Relaxed structures from a DFT study of a free-standing (001) film of 6 cation layers cut from polar orthorhombic (Pca21) ZrO2; polar axis c, with 1 × (F⁻ added on the positive face and O replaced by F on the negative face) per 27 Å² cell

They can include metastable forms, forms that only their symmetry keeps from distorting, and reference structures, such as a clean host or a free molecule. Many lattices were held, and may come from another functional. Learned potentials proposed many of the starting structures, and made any amorphous part.

A film (2 F, 23 O and 12 Zr atoms), relaxed in r2SCAN+rVV10:
37
Lattice="5.0622 0 0 0 5.2732 0 0 0 29.1" pbc="T T F"
F 2.199 1.16 6.998
O 0.322 3.319 7.736
O 4.405 0.528 8.209
Zr 3.742 2.374 8.312
Zr 1.156 5.107 8.32
O 2.67 3.908 9.282
O 2.174 1.301 9.505
O 4.525 2.109 10.264
O 0.44 4.66 10.292
Zr 3.664 0.189 10.678
Zr 1.34 2.807 10.766
O 2.751 4.015 11.921
O 2.311 1.373 12.001
O 4.648 0.647 12.622
O 0.428 3.271 12.688
Zr 3.716 2.449 13.247
Zr 1.34 5.102 13.24
O 2.318 1.237 14.521
O 2.739 3.878 14.489
O 4.674 1.956 15.138
O 0.384 4.603 15.149
Zr 3.691 0.157 15.771
Zr 1.364 2.801 15.767
O 2.72 4.034 17.033
O 2.32 1.4 17.068
O 4.661 0.673 17.666
O 0.366 3.311 17.655
Zr 1.32 5.11 18.287
Zr 3.752 2.44 18.356
O 2.685 3.889 19.504
O 2.285 1.235 19.593
O 0.269 4.539 20.222
O 4.674 1.937 20.308
Zr 3.538 0.079 20.84
Zr 1.458 2.868 20.835
O 2.548 4.111 21.994
F 2.36 1.46 22.102
